Relaxed structures: Fm-3m LiF(100) on F-43m HfPdSn(100)

5 cells of LiF(100) on 2 of HfPdSn(100), with [031] along [001]; the film is strained by +0.5% and +0.5% in the plane and −0.1% along its normal. The learned potential PET-MAD placed the film on the substrate, for up to three pairs of terminations. DFT then relaxed up to 6 Å on each side of the interface, with the rest of the substrate held and the rest of the film rigid, and the same atoms of each slab alone.

The interface (45 F, 14 Hf, 45 Li, 14 Pd and 14 Sn atoms), relaxed in r2SCAN+rVV10:
132
Lattice="4.4555 4.4555 0 -4.4555 4.4555 0 0 0 53.76" pbc="T T F"
Pd -2.224 4.452 7.088
Sn 2.229 2.405 8.232
Sn 2.229 6.503 8.234
Hf 0.012 4.457 8.459
Hf 4.443 4.459 8.457
Pd 0.001 2.229 9.976
Pd 0 6.684 9.976
Hf 2.229 2.232 11.523
Sn -4.453 4.456 11.541
Sn -0.002 4.456 11.542
Hf 2.229 6.68 11.523
Pd -2.228 4.455 13.098
Pd 2.228 4.455 13.098
Hf 0 0 14.674
Sn -2.228 2.228 14.674
Sn 2.228 2.228 14.674
Hf 0 4.455 14.674
Pd 0 2.228 16.249
Pd 0 6.683 16.249
Sn 0 0 17.824
Hf -2.228 2.228 17.824
Hf 2.228 2.228 17.824
Sn 0 4.455 17.824
Pd -2.228 4.455 19.399
Pd 2.228 4.455 19.399
Hf 0 0 20.975
Sn -2.228 2.228 20.975
Sn 2.228 2.228 20.975
Hf 0 4.455 20.975
Pd 0 2.228 22.55
Pd 0 6.683 22.55
Sn 0.004 0.006 24.105
Hf -2.229 2.231 24.129
Sn 0.001 4.454 24.128
Hf -2.223 6.686 24.13
Pd -2.195 4.473 25.684
Pd 2.202 4.455 25.677
Hf -0.007 8.823 27.146
Sn 2.1 6.705 27.317
Hf 0.022 4.563 27.403
Sn -2.118 6.692 27.356
Pd -0.029 2.037 28.509
F 0.093 4.72 29.556
Li -0.469 6.694 30.363
Li -1.416 3.937 30.629
Li 2.433 5.82 30.561
Li 1.482 2.918 30.705
F 3.105 4 30.749
F 1.323 7.442 30.776
F -0.36 2.238 30.914
Li -3.94 4.805 30.857
F -2.148 5.689 30.858
Li 3.154 3.945 32.741
Li 1.364 7.468 32.742
Li -0.4 2.189 32.811
F 1.384 3.103 32.769
F -1.26 3.963 32.779
F -3.966 4.825 32.788
Li -2.138 5.724 32.773
F 2.238 5.712 32.764
F -0.386 6.591 32.791
Li 0.487 4.852 32.943
F -0.395 2.169 34.78
Li 1.398 3.05 34.793
Li -1.307 3.948 34.796
F 3.167 3.951 34.786
Li -3.959 4.832 34.77
F 0.495 4.838 34.819
F -2.179 5.734 34.785
Li 2.287 5.732 34.793
Li -0.4 6.641 34.797
F 1.391 7.509 34.786
Li -0.394 2.169 36.778
F 1.388 3.06 36.778
F -1.286 3.951 36.778
Li 3.17 3.951 36.778
F -3.959 4.842 36.778
Li 0.497 4.842 36.778
Li -2.177 5.733 36.778
F 2.279 5.733 36.778
F -0.394 6.624 36.778
Li 1.388 7.516 36.778
F -0.394 2.169 38.76
Li 1.388 3.06 38.76
Li -1.286 3.951 38.76
F 3.17 3.951 38.76
Li -3.959 4.842 38.76
F 0.497 4.842 38.76
F -2.177 5.733 38.76
Li 2.279 5.733 38.76
Li -0.394 6.624 38.76
F 1.388 7.516 38.76
Li -0.394 2.169 40.742
F 1.388 3.06 40.742
F -1.286 3.951 40.742
Li 3.17 3.951 40.742
F -3.959 4.842 40.742
Li 0.497 4.842 40.742
Li -2.177 5.733 40.742
F 2.279 5.733 40.742
F -0.394 6.624 40.742
Li 1.388 7.516 40.742
F -0.394 2.169 42.723
Li 1.388 3.06 42.723
Li -1.286 3.951 42.723
F 3.17 3.951 42.723
Li -3.959 4.842 42.723
F 0.497 4.842 42.723
F -2.177 5.733 42.723
Li 2.279 5.733 42.723
Li -0.394 6.624 42.723
F 1.388 7.516 42.723
Li -0.39 2.171 44.718
F 1.39 3.06 44.706
F -1.283 3.951 44.706
Li 3.175 3.953 44.718
F -3.957 4.842 44.706
Li 0.501 4.844 44.718
Li -2.172 5.735 44.718
F 2.281 5.733 44.706
F -0.392 6.624 44.706
Li 1.392 7.518 44.718
Li 1.389 3.059 46.646
Li -1.284 3.951 46.646
Li -3.958 4.842 46.646
Li 2.28 5.733 46.646
Li -0.393 6.624 46.646
F -0.391 2.169 46.727
F 3.174 3.951 46.727
F 0.501 4.843 46.727
F -2.173 5.734 46.727
F 1.392 7.516 46.727

The strained slab of Fm-3m LiF(100) alone (45 F and 45 Li atoms), relaxed in r2SCAN+rVV10:
90
Lattice="4.4555 4.4555 0 -4.4555 4.4555 0 0 0 30.24" pbc="T T F"
F -0.384 2.179 7.166
F -3.058 3.07 7.166
Li 1.398 3.07 7.225
Li -1.276 3.96 7.225
F 3.18 3.961 7.166
Li -3.95 4.852 7.224
F 0.507 4.852 7.167
F -2.166 5.744 7.166
Li 2.287 5.744 7.227
Li -0.385 6.634 7.225
Li -0.385 2.178 9.162
Li -3.059 3.07 9.162
F 1.398 3.07 9.174
F -1.275 3.961 9.174
Li 3.18 3.96 9.161
F -3.948 4.852 9.174
Li 0.506 4.851 9.162
Li -2.166 5.744 9.161
F 2.289 5.743 9.174
F -0.384 6.634 9.174
F -0.384 2.179 11.155
F -3.057 3.07 11.155
Li 1.397 3.069 11.157
Li -1.276 3.96 11.156
F 3.18 3.961 11.155
Li -3.95 4.852 11.156
F 0.507 4.852 11.155
F -2.166 5.743 11.155
Li 2.288 5.742 11.156
Li -0.385 6.634 11.157
Li -0.384 2.179 13.141
Li -3.058 3.07 13.141
F 1.398 3.07 13.141
F -1.275 3.961 13.141
Li 3.18 3.961 13.141
F -3.949 4.852 13.141
Li 0.507 4.852 13.141
Li -2.167 5.743 13.141
F 2.289 5.743 13.141
F -0.384 6.634 13.141
F -0.384 2.179 15.122
F -3.058 3.07 15.122
Li 1.398 3.07 15.122
Li -1.275 3.961 15.122
F 3.18 3.961 15.122
Li -3.949 4.852 15.122
F 0.507 4.852 15.122
F -2.167 5.743 15.122
Li 2.289 5.743 15.122
Li -0.384 6.634 15.122
Li -0.384 2.179 17.104
Li -3.058 3.07 17.104
F 1.398 3.07 17.104
F -1.275 3.961 17.104
Li 3.18 3.961 17.104
F -3.949 4.852 17.104
Li 0.507 4.852 17.104
Li -2.167 5.743 17.104
F 2.289 5.743 17.104
F -0.384 6.634 17.104
F -0.384 2.179 19.086
F -3.058 3.07 19.086
Li 1.398 3.07 19.086
Li -1.275 3.961 19.086
F 3.18 3.961 19.086
Li -3.949 4.852 19.086
F 0.507 4.852 19.086
F -2.167 5.743 19.086
Li 2.289 5.743 19.086
Li -0.384 6.634 19.086
Li -0.38 2.181 21.08
Li -3.053 3.072 21.08
F 1.4 3.07 21.069
F -1.273 3.961 21.069
Li 3.185 3.963 21.08
F -3.946 4.852 21.069
Li 0.511 4.854 21.08
Li -2.162 5.745 21.08
F 2.291 5.743 21.069
F -0.382 6.634 21.069
Li 1.399 3.069 23.009
Li -1.274 3.96 23.009
Li -3.947 4.851 23.009
Li 2.29 5.742 23.009
Li -0.383 6.634 23.009
F -0.38 2.179 23.09
F -3.054 3.07 23.09
F 3.184 3.961 23.09
F 0.511 4.852 23.09
F -2.163 5.743 23.09
